Relaxed structures: C2/m BaBiO3(010) on Imma Zn2SnO4(100) [spinel (110)]

1 cell of BaBiO3(010) on 1 of Zn2SnO4(100), with [001] along [010]; the film is strained by +0.8% and −0.1% in the plane and −0.2% along its normal. The learned potential PET-MAD placed the film on the substrate, for up to three pairs of terminations. DFT then relaxed up to 6 Å on each side of the interface, with the rest of the substrate held and the rest of the film rigid, and the same atoms of each slab alone.

The interface (16 Ba, 16 Bi, 112 O, 16 Sn and 32 Zn atoms), relaxed in r2SCAN+rVV10:
192
Lattice="6.236 0 0 0 8.6596 0 0 0 61.44" pbc="T T F"
O 4.678 8.449 6.657
O 1.559 8.485 6.7
Zn 4.679 6.546 6.862
Sn 0.044 0.073 7.935
Sn 3.076 0.074 7.933
O 3.232 6.504 8.08
O 6.124 6.5 8.08
O 0.079 2.069 8.167
O 3.04 2.07 8.166
Zn 1.561 5.753 8.448
Zn 4.679 2.835 8.527
O 4.678 8.624 9.411
Zn 1.561 2.143 9.521
O 1.56 8.603 9.454
O 1.56 4.321 9.738
O 4.676 4.372 9.738
Zn 4.676 6.604 9.684
Zn 4.676 1.171 11.05
O 0.1 2.283 11.113
O 3.015 2.283 11.113
Sn 3.12 4.318 11.131
Sn 6.234 4.318 11.13
O 3.209 6.367 11.115
O 6.143 6.367 11.114
Zn 1.559 7.493 11.085
O 1.559 4.324 12.513
O 4.677 4.335 12.513
Zn 1.559 2.165 12.61
Zn 4.677 6.495 12.61
O 1.559 0.006 12.707
O 4.677 8.654 12.707
Sn 0 0 14.106
Sn 3.118 0 14.106
O 0.106 2.038 14.106
O 3.013 2.038 14.106
Zn 4.677 3.108 14.106
Zn 1.559 5.552 14.106
O 3.224 6.622 14.106
O 6.13 6.622 14.106
O 1.559 0.006 15.505
O 4.677 8.654 15.505
Zn 1.559 2.165 15.602
Zn 4.677 6.495 15.602
O 1.559 4.324 15.699
O 4.677 4.335 15.699
Zn 4.677 1.222 17.098
O 0.106 2.292 17.098
O 3.013 2.292 17.098
Sn 0 4.33 17.098
Sn 3.118 4.33 17.098
O 3.224 6.368 17.098
O 6.13 6.368 17.098
Zn 1.559 7.438 17.098
O 1.559 4.324 18.498
O 4.677 4.335 18.498
Zn 1.559 2.165 18.595
Zn 4.677 6.495 18.595
O 1.559 0.006 18.692
O 4.677 8.654 18.692
Sn 0 0 20.091
Sn 3.118 0 20.091
O 0.106 2.038 20.091
O 3.013 2.038 20.091
Zn 4.677 3.108 20.091
Zn 1.559 5.552 20.091
O 3.224 6.622 20.091
O 6.13 6.622 20.091
O 1.559 0.006 21.49
O 4.677 8.654 21.49
Zn 1.559 2.165 21.587
Zn 4.677 6.495 21.587
O 1.559 4.324 21.684
O 4.677 4.335 21.684
Zn 4.677 1.222 23.083
O 0.106 2.292 23.083
O 3.013 2.292 23.083
Sn 0 4.33 23.083
Sn 3.118 4.33 23.083
O 3.224 6.368 23.083
O 6.13 6.368 23.083
Zn 1.559 7.438 23.083
O 1.559 4.324 24.482
O 4.677 4.335 24.482
Zn 1.559 2.165 24.579
Zn 4.677 6.495 24.579
O 1.559 0.006 24.676
O 4.677 8.654 24.676
O 0.088 2.025 26.025
O 3.023 2.032 26.068
Zn 4.681 3.105 26.052
Zn 1.561 5.565 26.073
O 3.23 6.63 26.094
O 6.128 6.625 26.08
Sn 6.232 8.649 26.067
Sn 3.118 8.655 26.075
O 1.552 0.05 27.465
Zn 1.546 2.228 27.453
O 4.677 8.658 27.488
O 1.579 4.278 27.626
O 4.67 4.319 27.631
Zn 4.653 6.554 27.684
O 0.076 2.292 28.947
Sn 3.155 4.305 29.027
Sn 6.22 4.356 29.024
O 6.129 6.348 29.037
Zn 1.494 7.382 28.965
Zn 4.723 1.121 29.143
O 3.147 6.345 29.064
O 3.063 2.224 29.152
Zn 1.461 1.771 30.188
O 1.606 4.253 30.358
O 4.674 4.263 30.454
O 1.671 8.501 30.653
O 4.904 0.381 30.989
Ba 3.572 6.752 31.642
O 0.913 2.096 32.147
Bi 0.323 0.063 32.27
Ba 3.696 2.38 32.335
Bi 0.421 4.54 32.317
O 6.146 6.724 32.602
O 2.217 4.781 33.407
O 2.031 8.418 33.687
O 5.193 0.559 33.876
O 5.279 4.035 33.952
O 3.106 2.194 35.196
Bi 3.559 4.513 35.229
Bi 3.509 0.127 35.25
Ba 0.445 6.647 35.329
Ba 0.398 2.295 35.409
O 3.98 6.748 35.374
O 4.978 0.489 36.765
O 2 8.485 36.769
O 5.116 4.15 36.859
O 1.857 4.813 36.854
Bi 0.371 0.154 38.341
Ba 3.526 2.314 38.342
O 0.826 2.424 38.345
Bi 0.371 4.484 38.342
O 6.149 6.545 38.339
Ba 3.45 6.655 38.341
O 5.118 4.155 39.83
O 1.86 4.818 39.826
O 4.976 0.483 39.914
O 1.998 8.48 39.919
Bi 3.489 0.155 41.402
O 3.031 2.215 41.399
Ba 0.332 2.325 41.402
Bi 3.489 4.484 41.402
Ba 0.408 6.643 41.403
O 3.944 6.754 41.406
O 4.978 0.489 42.886
O 2 8.485 42.89
O 5.116 4.15 42.98
O 1.857 4.813 42.975
Bi 0.371 0.154 44.462
Ba 3.526 2.314 44.463
O 0.826 2.424 44.466
Bi 0.371 4.484 44.463
O 6.149 6.545 44.46
Ba 3.45 6.655 44.462
O 1.86 4.818 45.947
O 4.976 0.483 46.035
O 5.118 4.155 45.95
O 1.998 8.48 46.04
Bi 3.489 0.155 47.523
O 3.031 2.215 47.52
Ba 0.332 2.325 47.523
Bi 3.489 4.484 47.523
Ba 0.408 6.643 47.523
O 3.944 6.754 47.526
O 4.978 0.489 49.007
O 2 8.485 49.011
O 5.116 4.15 49.101
O 1.857 4.813 49.096
Bi 0.37 4.484 50.544
Bi 0.367 0.154 50.624
Ba 3.516 2.348 50.608
O 0.764 2.414 50.576
Ba 3.454 6.622 50.608
O 6.209 6.555 50.572
O 5.074 4.2 51.99
O 1.913 4.764 51.984
O 5.018 0.412 52.296
O 1.923 8.543 52.327
O 3.135 2.405 53.309
O 3.836 6.56 53.31
Ba 0.415 2.619 53.6
Ba 0.312 6.346 53.597
Bi 3.482 0.154 53.667
Bi 3.482 4.484 53.703
O 5.165 4.343 54.783
O 1.797 4.619 54.78

The strained slab of C2/m BaBiO3(010) alone (16 Ba, 16 Bi and 48 O atoms), relaxed in r2SCAN+rVV10:
80
Lattice="6.236 0 0 0 8.6596 0 0 0 38.4" pbc="T T F"
O 1.96 8.63 7.334
O 4.838 0.186 7.375
Bi 0.302 0.118 8.433
Ba 3.362 1.961 8.522
Bi 0.292 4.465 8.5
Ba 3.506 6.895 8.558
O 0.58 2.207 8.818
O 0.032 6.705 8.878
O 4.646 4.298 9.34
O 1.944 8.585 10.147
O 5.024 0.371 10.17
O 1.473 4.575 10.223
Ba 0.346 2.252 11.54
Bi 3.381 4.451 11.51
O 3.814 6.703 11.539
Bi 3.475 0.129 11.597
O 3.096 2.208 11.586
Ba 0.349 6.7 11.572
O 4.976 0.458 13.044
O 1.999 8.454 13.048
O 5.115 4.12 13.137
O 1.856 4.782 13.133
Bi 0.369 0.123 14.62
Ba 3.525 2.283 14.621
O 0.824 2.393 14.623
Bi 0.369 4.454 14.62
O 6.147 6.514 14.617
Ba 3.449 6.624 14.62
O 5.117 4.124 16.108
O 1.858 4.788 16.104
O 4.974 0.452 16.193
O 1.997 8.449 16.198
Bi 3.487 0.124 17.681
O 3.029 2.184 17.678
Ba 0.331 2.295 17.68
Bi 3.487 4.453 17.68
Ba 0.407 6.613 17.681
O 3.942 6.723 17.684
O 4.976 0.458 19.165
O 1.999 8.454 19.169
O 5.115 4.12 19.259
O 1.856 4.782 19.253
Bi 0.369 0.123 20.741
Ba 3.525 2.283 20.742
O 0.824 2.393 20.744
Bi 0.369 4.454 20.741
O 6.147 6.514 20.738
Ba 3.449 6.624 20.741
O 5.117 4.124 22.229
O 1.858 4.788 22.225
O 4.974 0.452 22.314
O 1.997 8.449 22.319
Bi 3.487 0.124 23.802
O 3.029 2.184 23.799
Ba 0.331 2.295 23.801
Bi 3.487 4.453 23.801
Ba 0.407 6.613 23.802
O 3.942 6.723 23.805
O 4.976 0.458 25.286
O 1.999 8.454 25.289
O 5.115 4.12 25.379
O 1.856 4.782 25.374
Bi 0.368 4.454 26.822
Bi 0.365 0.124 26.902
Ba 3.514 2.318 26.887
O 0.762 2.384 26.854
O 6.207 6.524 26.851
Ba 3.452 6.591 26.887
O 5.073 4.169 28.269
O 1.911 4.733 28.262
O 5.016 0.381 28.574
O 1.922 8.512 28.606
O 3.133 2.374 29.587
O 3.834 6.53 29.588
Bi 3.481 0.124 29.945
Ba 0.414 2.588 29.878
Ba 0.31 6.315 29.876
Bi 3.48 4.453 29.981
O 5.163 4.312 31.061
O 1.795 4.588 31.058

The interface (16 Ba, 16 Bi, 112 O, 16 Sn and 32 Zn atoms), relaxed in r2SCAN+rVV10:
192
Lattice="6.236 0 0 0 8.6596 0 0 0 64" pbc="T T F"
O 6.038 6.796 7.61
O 0.669 1.798 7.804
Sn 0.138 8.655 8.243
Zn 0.736 5.498 8.399
O 4.754 8.602 9.402
Zn 1.648 1.905 9.486
O 1.516 4.312 9.527
O 1.656 8.512 9.506
O 4.718 4.628 9.595
Zn 4.628 6.718 9.695
O 3.034 2.311 10.838
Zn 4.685 1.179 10.904
Sn 3.134 4.346 10.89
O 0.119 2.265 10.958
Sn 6.201 4.283 11.009
O 6.176 6.345 11.04
O 3.19 6.373 11.04
Zn 1.556 7.447 11.068
O 1.583 4.298 12.34
O 4.642 4.304 12.382
Zn 1.571 2.182 12.471
Zn 4.68 6.451 12.518
O 1.563 0.047 12.605
O 4.673 8.648 12.574
Sn 0 0 13.972
Sn 3.118 0 13.972
O 0.106 2.038 13.972
O 3.013 2.038 13.972
Zn 4.677 3.108 13.972
Zn 1.559 5.552 13.972
O 3.224 6.622 13.972
O 6.13 6.622 13.972
O 1.559 0.006 15.371
O 4.677 8.654 15.371
Zn 1.559 2.165 15.468
Zn 4.677 6.495 15.468
O 1.559 4.324 15.565
O 4.677 4.335 15.565
Zn 4.677 1.222 16.964
O 0.106 2.292 16.964
O 3.013 2.292 16.964
Sn 0 4.33 16.964
Sn 3.118 4.33 16.964
O 3.224 6.368 16.964
O 6.13 6.368 16.964
Zn 1.559 7.438 16.964
O 1.559 4.324 18.363
O 4.677 4.335 18.363
Zn 1.559 2.165 18.46
Zn 4.677 6.495 18.46
O 1.559 0.006 18.557
O 4.677 8.654 18.557
Sn 0 0 19.957
Sn 3.118 0 19.957
O 0.106 2.038 19.957
O 3.013 2.038 19.957
Zn 4.677 3.108 19.957
Zn 1.559 5.552 19.957
O 3.224 6.622 19.957
O 6.13 6.622 19.957
O 1.559 0.006 21.356
O 4.677 8.654 21.356
Zn 1.559 2.165 21.453
O 1.559 4.324 21.55
O 4.677 4.335 21.55
Zn 4.677 6.495 21.453
Zn 4.677 1.222 22.949
O 0.106 2.292 22.949
O 3.013 2.292 22.949
Sn 0 4.33 22.949
Sn 3.118 4.33 22.949
O 3.224 6.368 22.949
O 6.13 6.368 22.949
Zn 1.559 7.438 22.949
O 1.559 4.324 24.348
O 4.677 4.335 24.348
Zn 1.559 2.165 24.445
Zn 4.677 6.495 24.445
O 1.559 0.006 24.542
O 4.677 8.654 24.542
Sn 0 0 25.941
Sn 3.118 0 25.941
O 0.106 2.038 25.941
O 3.013 2.038 25.941
Zn 4.677 3.108 25.941
Zn 1.559 5.552 25.941
O 3.224 6.622 25.941
O 6.13 6.622 25.941
O 1.564 0.039 27.307
O 4.677 8.615 27.314
Zn 1.563 2.276 27.384
Zn 4.673 6.452 27.498
O 4.667 4.319 27.597
O 1.541 4.361 27.58
Zn 4.634 1.285 28.711
Zn 1.682 7.356 28.732
O 0.098 2.242 28.917
O 2.98 2.313 28.914
Sn 6.212 4.32 28.996
O 3.274 6.358 28.968
O 6.188 6.389 28.995
Sn 3.087 4.377 29.081
Zn 1.513 1.804 30.243
O 4.681 4.076 30.391
O 1.483 4.165 30.375
O 1.47 8.448 30.393
O 4.559 0.456 30.511
Zn 5.853 7.551 30.571
Zn 4.388 2.326 31.206
Sn 3.101 8.225 31.722
O 2.526 1.669 31.978
O 4.728 6.922 32.002
O 1.803 6.916 32.63
Ba 0.238 4.693 32.728
O 5.112 2.441 32.988
O 3.641 0.018 33.773
O 2.554 4.083 34.001
Ba 0.105 8.549 34.022
Bi 3.314 2.135 34.052
Bi 3.327 6.176 34.069
O 1.695 1.6 35.241
O 5.314 6.119 35.336
O 2.046 6.691 35.698
O 4.457 2.245 35.782
O 6.098 8.489 36.944
Bi 0.213 2.163 36.952
Bi 0.309 6.403 36.995
Ba 3.342 8.659 37.067
Ba 3.373 4.304 37.159
O 0.728 4.344 37.276
O 5.01 6.132 38.489
O 1.751 6.795 38.492
O 1.894 1.808 38.577
O 4.871 2.47 38.582
O 3.839 0.076 40.062
Bi 3.381 2.136 40.065
O 2.926 4.197 40.068
Ba 0.226 4.307 40.065
Bi 3.381 6.467 40.065
Ba 0.301 8.625 40.065
O 1.892 1.802 41.549
O 4.869 2.466 41.553
O 5.012 6.138 41.638
O 1.753 6.8 41.643
Bi 0.263 2.137 43.125
Ba 3.419 4.295 43.125
O 0.721 4.406 43.123
Bi 0.263 6.466 43.126
O 6.044 8.527 43.129
Ba 3.343 8.637 43.126
O 5.01 6.132 44.609
O 1.751 6.795 44.613
O 1.894 1.808 44.698
O 4.871 2.47 44.703
O 3.839 0.076 46.183
Bi 3.381 2.136 46.186
O 2.926 4.197 46.189
Ba 0.226 4.307 46.186
Bi 3.381 6.467 46.185
Ba 0.301 8.625 46.185
O 1.892 1.802 47.67
O 4.869 2.466 47.674
O 5.012 6.138 47.759
O 1.753 6.8 47.764
Bi 0.263 2.137 49.246
Ba 3.419 4.295 49.246
O 0.721 4.406 49.243
Bi 0.263 6.466 49.247
O 6.044 8.527 49.25
Ba 3.343 8.637 49.247
O 5.01 6.132 50.73
O 1.751 6.795 50.734
O 1.894 1.808 50.819
O 4.871 2.47 50.824
O 3.002 4.242 52.242
Ba 0.281 0.011 52.277
O 3.735 0.083 52.33
Bi 3.363 2.164 52.317
Ba 0.269 4.173 52.294
Bi 3.447 6.468 52.299
O 5.485 6.343 53.467
O 1.593 1.99 53.587
O 4.728 2.393 53.844
O 2.251 6.631 54.381
Bi 0.315 6.465 55.227
O 0.293 8.572 55.227
Ba 3.721 0.039 55.328
O 0.724 4.408 55.26
Ba 3.565 4.318 55.361
Bi 0.723 2.139 55.543
O 2.595 2.097 56.344
O 4.899 6.392 56.392

The strained slab of C2/m BaBiO3(010) alone (16 Ba, 16 Bi and 48 O atoms), relaxed in r2SCAN+rVV10:
80
Lattice="6.236 0 0 0 8.6596 0 0 0 38.4" pbc="T T F"
O 4.949 2.243 7.456
O 1.036 6.525 7.518
Bi 2.917 6.486 8.3
Ba 0.067 4.302 8.531
Bi 3.32 2.163 8.635
Ba 6.144 8.577 8.551
O 3.367 0.054 8.694
O 2.91 4.227 8.676
O 1.388 1.987 9.451
O 5.134 6.253 10.022
O 2.039 6.63 10.252
O 4.426 2.287 10.375
Bi 0.278 6.461 11.542
O 6.139 8.55 11.532
Bi 0.185 2.154 11.565
O 0.634 4.376 11.604
Ba 3.365 4.448 11.563
Ba 3.366 8.601 11.566
O 5.009 6.154 13.034
O 1.751 6.817 13.038
O 1.894 1.83 13.123
O 4.871 2.492 13.128
O 3.838 0.098 14.608
Bi 3.38 2.158 14.611
O 2.925 4.218 14.614
Ba 0.225 4.329 14.611
Bi 3.38 6.488 14.61
Ba 0.301 8.647 14.61
O 1.891 1.824 16.095
O 4.869 2.487 16.099
O 5.012 6.159 16.183
O 1.753 6.822 16.189
Bi 0.262 2.159 17.671
Ba 3.419 4.317 17.671
O 0.72 4.427 17.668
Bi 0.262 6.488 17.671
O 6.043 8.548 17.674
Ba 3.343 8.658 17.672
O 1.894 1.83 19.244
O 4.871 2.492 19.249
O 5.009 6.154 19.155
O 1.751 6.817 19.159
O 3.838 0.098 20.729
Bi 3.38 2.158 20.732
O 2.925 4.218 20.735
Ba 0.225 4.329 20.732
Bi 3.38 6.488 20.731
Ba 0.301 8.647 20.731
O 1.891 1.824 22.216
O 4.869 2.487 22.22
O 5.012 6.159 22.304
O 1.753 6.822 22.31
Bi 0.262 2.159 23.792
Ba 3.419 4.317 23.792
O 0.72 4.427 23.789
Bi 0.262 6.488 23.792
O 6.043 8.548 23.796
Ba 3.343 8.658 23.793
O 5.009 6.154 25.276
O 1.751 6.817 25.28
O 1.894 1.83 25.365
O 4.871 2.492 25.37
Ba 0.281 0.033 26.823
Ba 0.269 4.195 26.839
O 3.002 4.264 26.788
Bi 3.446 6.49 26.844
O 3.734 0.104 26.876
Bi 3.363 2.186 26.863
O 5.484 6.365 28.013
O 1.593 2.011 28.133
O 4.727 2.415 28.39
O 2.251 6.653 28.927
O 0.723 4.43 29.806
Bi 0.314 6.487 29.773
O 0.292 8.594 29.773
Ba 3.721 0.061 29.874
Ba 3.565 4.34 29.907
Bi 0.723 2.161 30.089
O 2.594 2.119 30.89
O 4.899 6.413 30.938

The interface (16 Ba, 16 Bi, 112 O, 16 Sn and 32 Zn atoms), relaxed in r2SCAN+rVV10:
192
Lattice="6.236 0 0 0 8.6596 0 0 0 61.44" pbc="T T F"
O 4.678 8.449 6.569
O 1.559 8.485 6.612
Zn 4.679 6.546 6.773
Sn 0.044 0.073 7.847
Sn 3.076 0.074 7.845
O 3.232 6.504 7.992
O 6.124 6.5 7.992
O 0.079 2.069 8.079
O 3.04 2.07 8.078
Zn 4.679 2.835 8.438
Zn 1.561 5.753 8.36
O 4.678 8.624 9.323
Zn 1.561 2.143 9.433
O 1.56 8.603 9.366
O 4.676 4.372 9.65
Zn 4.676 6.604 9.595
O 1.56 4.321 9.65
Zn 4.676 1.171 10.962
O 0.1 2.283 11.024
O 3.015 2.283 11.025
Sn 3.12 4.318 11.043
Sn 6.234 4.318 11.042
O 3.209 6.367 11.026
O 6.143 6.367 11.025
Zn 1.559 7.493 10.997
O 1.559 4.324 12.425
O 4.677 4.335 12.425
Zn 1.559 2.165 12.522
Zn 4.677 6.495 12.522
O 1.559 0.006 12.619
O 4.677 8.654 12.619
Sn 0 0 14.018
Sn 3.118 0 14.018
O 0.106 2.038 14.018
O 3.013 2.038 14.018
Zn 4.677 3.108 14.018
Zn 1.559 5.552 14.018
O 3.224 6.622 14.018
O 6.13 6.622 14.018
O 1.559 0.006 15.417
O 4.677 8.654 15.417
Zn 1.559 2.165 15.514
Zn 4.677 6.495 15.514
O 1.559 4.324 15.611
O 4.677 4.335 15.611
Zn 4.677 1.222 17.01
O 0.106 2.292 17.01
O 3.013 2.292 17.01
Sn 0 4.33 17.01
Sn 3.118 4.33 17.01
O 3.224 6.368 17.01
O 6.13 6.368 17.01
Zn 1.559 7.438 17.01
O 1.559 4.324 18.409
O 4.677 4.335 18.409
Zn 1.559 2.165 18.506
Zn 4.677 6.495 18.506
O 1.559 0.006 18.603
O 4.677 8.654 18.603
Sn 0 0 20.002
Sn 3.118 0 20.002
O 0.106 2.038 20.002
O 3.013 2.038 20.002
Zn 4.677 3.108 20.002
Zn 1.559 5.552 20.002
O 3.224 6.622 20.002
O 6.13 6.622 20.002
O 1.559 0.006 21.401
O 4.677 8.654 21.401
Zn 1.559 2.165 21.498
Zn 4.677 6.495 21.498
O 1.559 4.324 21.595
O 4.677 4.335 21.595
Zn 4.677 1.222 22.994
O 0.106 2.292 22.994
O 3.013 2.292 22.994
Sn 0 4.33 22.994
Sn 3.118 4.33 22.994
O 3.224 6.368 22.994
O 6.13 6.368 22.994
Zn 1.559 7.438 22.994
O 1.559 4.324 24.394
O 4.677 4.335 24.394
Zn 1.559 2.165 24.491
Zn 4.677 6.495 24.491
O 1.559 0.006 24.588
O 4.677 8.654 24.588
O 3.018 2.039 25.931
Sn 3.123 0.006 25.997
O 0.085 2.033 26.002
Zn 4.673 3.151 25.999
Zn 1.547 5.522 25.995
O 3.219 6.628 26.002
O 6.136 6.627 26.003
Sn 0.001 8.655 25.958
O 1.541 0.006 27.371
Zn 1.454 2.264 27.443
O 4.705 8.652 27.39
O 4.82 4.343 27.575
O 1.468 4.356 27.622
Zn 4.787 6.469 27.564
Zn 1.592 7.155 28.591
Zn 4.71 1.429 28.734
O 3.01 2.262 28.695
Sn 3.165 4.338 28.788
O 3.265 6.381 28.939
O 6.185 6.379 29.116
O 0.165 2.213 29.204
Sn 0.002 4.344 29.404
O 4.458 4.048 30.261
O 1.828 4.149 30.31
Zn 1.942 1.998 30.368
O 3.224 0.566 30.984
Ba 4.544 6.835 31.369
O 6.084 4.881 31.73
O 1.311 2.333 32.299
Ba 4.813 2.315 32.399
Bi 1.65 8.626 32.461
Bi 1.6 4.503 32.587
O 2.302 6.505 32.668
O 3.319 4.024 33.605
O 5.907 8.492 33.757
O 2.86 0.362 34.11
O 0.595 4.536 34.405
Bi 4.68 0.1 35.432
O 5.064 2.183 35.402
Bi 4.801 4.513 35.409
Ba 1.628 2.329 35.534
Ba 1.626 6.679 35.581
O 4.289 6.702 35.686
O 3.215 0.485 36.939
O 6.192 8.481 36.935
O 3.072 4.157 37.024
O 0.095 4.819 37.029
Bi 1.585 0.156 38.511
Ba 4.665 2.314 38.511
O 1.127 2.425 38.509
Bi 1.585 4.485 38.512
O 2.04 6.546 38.515
Ba 4.74 6.656 38.512
O 3.074 4.151 39.996
O 0.097 4.814 40
O 3.213 0.489 40.09
O 6.19 8.487 40.085
Bi 4.703 0.155 41.572
O 5.158 2.216 41.576
Ba 1.623 2.326 41.573
Bi 4.703 4.486 41.572
Ba 1.547 6.644 41.572
O 4.245 6.755 41.569
O 3.215 0.485 43.06
O 3.072 4.157 43.145
O 6.192 8.481 43.056
O 0.095 4.819 43.15
Bi 1.585 0.156 44.632
Ba 4.665 2.314 44.632
O 1.127 2.425 44.63
Bi 1.585 4.485 44.633
O 2.04 6.546 44.636
Ba 4.74 6.656 44.633
O 3.074 4.151 46.117
O 0.097 4.814 46.121
O 3.213 0.489 46.211
O 6.19 8.487 46.206
Bi 4.703 0.155 47.694
O 5.158 2.216 47.697
Ba 1.623 2.326 47.694
Bi 4.703 4.486 47.693
Ba 1.547 6.644 47.693
O 4.245 6.755 47.69
O 3.215 0.485 49.181
O 6.192 8.481 49.177
O 3.072 4.157 49.266
O 0.095 4.819 49.271
Bi 1.519 0.158 50.746
Ba 4.685 2.36 50.724
Ba 4.697 6.522 50.74
O 1.964 6.591 50.689
O 1.231 2.432 50.777
Bi 1.603 4.513 50.764
O 5.717 0.033 51.914
O 3.373 4.339 52.034
O 0.238 4.742 52.291
O 2.715 0.321 52.828
Bi 4.651 0.155 53.674
O 4.673 2.261 53.674
O 4.242 6.757 53.707
Ba 1.245 2.388 53.775
Ba 1.401 6.667 53.808
Bi 4.243 4.488 53.99
O 0.067 0.081 54.839
O 2.371 4.446 54.791
